Relaxed surfaces of Li3Ag2Zn4 (P-3m1)

Miller indices refer to the conventional cell with roughly a = 4.4 Å, c = 8.0 Å. A slab's termination, or an adsorbate's site, needn't be the most stable one. Unless it was free, the lattice is the bulk crystal's, which may come from another functional.

A (0001) slab (4 Ag, 6 Li and 8 Zn atoms), relaxed in r2SCAN:
18
Lattice="4.3716 0 0 -2.1858 3.7859 0 0 0 29.5108" pbc="T T F"
Li 2.186 1.262 7.178
Zn 0 0 8.26
Ag 0 2.524 8.871
Zn 2.186 1.262 9.852
Li 0 0 10.857
Zn 0 2.524 11.582
Ag 2.186 1.262 12.525
Zn 0 0 13.472
Li 0 2.524 14.225
Li 2.186 1.262 15.285
Zn 0 0 16.039
Ag 0 2.524 16.986
Zn 2.186 1.262 17.929
Li 0 0 18.654
Zn 0 2.524 19.658
Ag 2.186 1.262 20.64
Zn 0 0 21.251
Li 0 2.524 22.333

A (01-11) slab (12 Ag, 18 Li and 24 Zn atoms), relaxed in r2SCAN:
54
Lattice="4.3716 0 0 0 17.7216 0 0 0 24.6688" pbc="T T F"
Li 0 0.079 7.285
Li 0 5.043 7.517
Li 2.186 14.119 7.475
Zn 2.186 1.579 8.022
Zn 0 10.312 8.23
Zn 2.186 6.509 8.535
Zn 0 15.414 8.549
Ag 2.186 11.61 8.797
Ag 0 2.612 8.873
Ag 2.186 16.799 8.964
Ag 0 7.787 9.118
Zn 2.186 4.048 9.197
Zn 0 12.979 9.161
Zn 2.186 9.109 9.656
Zn 0 0.196 10.059
Li 0 5.302 10.228
Li 2.186 14.223 10.235
Li 2.186 1.656 10.676
Li 0 10.454 10.709
Li 2.186 6.839 11.065
Li 0 15.602 11.105
Zn 2.186 11.798 11.417
Zn 0 2.96 11.451
Zn 2.186 16.908 11.746
Zn 0 8.041 11.838
Ag 0 13.139 11.97
Ag 2.186 4.321 12.101
Ag 2.186 9.393 12.568
Ag 0 0.575 12.699
Zn 0 5.673 12.831
Zn 2.186 14.527 12.923
Zn 0 10.754 13.218
Zn 2.186 1.915 13.252
Li 2.186 6.874 13.604
Li 0 15.833 13.564
Li 0 3.26 13.96
Li 2.186 12.058 13.993
Li 0 8.411 14.44
Li 2.186 17.212 14.434
Zn 0 13.517 14.61
Zn 2.186 4.604 15.012
Zn 0 0.734 15.507
Zn 2.186 9.666 15.471
Ag 0 5.926 15.551
Ag 2.186 14.636 15.705
Ag 0 11.101 15.795
Ag 2.186 2.103 15.871
Zn 2.186 7.205 16.134
Zn 0 16.021 16.12
Zn 0 3.402 16.439
Zn 2.186 12.135 16.647
Li 0 8.67 17.152
Li 2.186 17.316 17.194
Li 0 13.634 17.384

A (01-12) slab (8 Ag, 12 Li and 16 Zn atoms), relaxed in r2SCAN:
36
Lattice="4.3716 0 0 0 11.0233 0 0 0 25.115" pbc="T T F"
Li 0 4.928 7.132
Zn 2.186 6.643 7.736
Ag 0 8.04 7.89
Zn 2.186 9.438 8.215
Li 0 0.07 8.33
Zn 2.186 1.637 8.729
Zn 2.186 4.429 8.991
Ag 0 2.976 9.162
Li 0 5.952 9.648
Li 2.186 7.671 10.108
Zn 0 9.135 10.301
Ag 2.186 10.68 10.552
Zn 0 1.08 11.035
Li 2.186 2.634 11.174
Zn 0 4.094 11.555
Ag 2.186 5.563 11.639
Zn 0 7.157 12.049
Li 2.186 8.699 12.427
Li 0 10.126 12.688
Zn 2.186 0.645 13.066
Ag 0 2.238 13.476
Zn 2.186 3.708 13.56
Li 0 5.167 13.941
Zn 2.186 6.721 14.08
Ag 0 8.145 14.563
Zn 2.186 9.689 14.814
Li 0 0.13 15.007
Li 2.186 1.849 15.467
Ag 2.186 4.826 15.953
Zn 0 3.372 16.124
Zn 0 6.165 16.386
Li 2.186 7.732 16.785
Zn 0 9.386 16.9
Ag 2.186 10.784 17.224
Zn 0 1.159 17.379
Li 2.186 2.873 17.983

A (01-13) slab (10 Ag, 15 Li and 20 Zn atoms), relaxed in r2SCAN:
45
Lattice="4.3716 0 0 -2.1858 13.8989 0 0 0 23.2147" pbc="T T F"
Li -0.004 10.847 7.031
Li -0.002 4.842 7.077
Li 2.18 2.856 7.176
Zn -0.006 1.315 7.325
Ag -0.004 7.799 7.278
Zn 2.179 12.427 7.321
Zn 2.183 6.406 7.386
Zn 2.181 9.245 7.356
Ag -0.007 13.83 7.36
Zn 2.18 4.61 9.233
Ag -0.004 3.096 9.292
Zn -0.002 9.337 9.417
Zn 2.183 1.557 9.488
Li -0.005 6.14 9.458
Li 2.184 7.842 9.545
Ag 2.184 10.864 9.453
Zn -0.002 12.354 9.536
Li 2.184 13.891 9.634
Ag 2.186 6.104 11.515
Zn 0 7.774 11.506
Zn 0.002 1.658 11.63
Li 2.186 3.094 11.607
Zn -0.002 4.529 11.585
Li 2.187 9.299 11.647
Li -0.001 10.787 11.567
Ag 2.186 0.083 11.7
Zn 2.186 12.312 11.709
Li 0.002 6.195 13.581
Zn 2.189 4.63 13.727
Zn 2.188 7.732 13.679
Li 0.002 12.245 13.67
Li 0.005 0.048 13.757
Ag 0.002 9.223 13.761
Zn 2.188 10.749 13.798
Ag 0.004 3.092 13.923
Zn 2.191 1.577 13.982
Zn 0.003 13.68 15.829
Zn 0.006 4.872 15.89
Ag 2.193 6.256 15.854
Zn 0.007 7.659 15.893
Zn 0.005 10.841 15.859
Ag 2.189 12.287 15.937
Li 2.191 3.331 16.039
Li 0.002 1.346 16.137
Li 2.19 9.239 16.183
